Relaxed crystal structures

Sm2Tc3Si4 (P21/c), relaxed in r2SCAN:
{"group": "P2_1/c", "cell": {"a": 6.809, "b": 6.82, "c": 6.87, "beta": 110.44}, "sites": [["Sm", "4e", 0.3104, 0.1655, 0.4436], ["Tc", "2a", 0, 0, 0], ["Tc", "4e", 0.2552, 0.6501, 0.2418], ["Si", "4e", 0.0156, 0.6445, 0.8701], ["Si", "4e", 0.3915, 0.5557, 0.6163]]}

Sm2Tc3Si4 (P-1), relaxed in r2SCAN:
{"group": "P-1", "cell": {"a": 6.807, "b": 6.812, "c": 6.881, "alpha": 91, "beta": 110.45, "gamma": 89.88}, "sites": [["Sm", "2i", 0.31, 0.1655, 0.4407], ["Sm", "2i", 0.3112, 0.3344, 0.9454], ["Tc", "1a", 0, 0, 0], ["Tc", "1g", 0, 0.5, 0.5], ["Tc", "2i", 0.252, 0.6514, 0.2506], ["Tc", "2i", 0.2579, 0.8511, 0.7343], ["Si", "2i", 0.0217, 0.6471, 0.8725], ["Si", "2i", 0.0098, 0.8576, 0.3701], ["Si", "2i", 0.3953, 0.5522, 0.6194], ["Si", "2i", 0.3871, 0.9398, 0.1126]]}

Y2Cu2Si3 (Cmcm), relaxed in r2SCAN:
{"group": "Cmcm", "cell": {"a": 4.171, "b": 17.52, "c": 6.572}, "sites": [["Y", "4c", 0, 0.0513, 0.25], ["Y", "4c", 0, 0.842, 0.25], ["Cu", "8f", 0, 0.3116, 0.5616], ["Si", "4c", 0, 0.2223, 0.25], ["Si", "8f", 0, 0.4384, 0.0694]]}

Y2Cu2Si3 (Cmcm), relaxed in r2SCAN:
{"group": "Cmcm", "cell": {"a": 4.008, "b": 30.43, "c": 4.028}, "sites": [["Y", "4c", 0, 0.4439, 0.25], ["Y", "4c", 0, 0.672, 0.25], ["Cu", "4c", 0, 0.8691, 0.25], ["Cu", "4c", 0, 0.25, 0.25], ["Si", "4c", 0, 0.0194, 0.25], ["Si", "4c", 0, 0.0964, 0.25], ["Si", "4c", 0, 0.7935, 0.25]]}
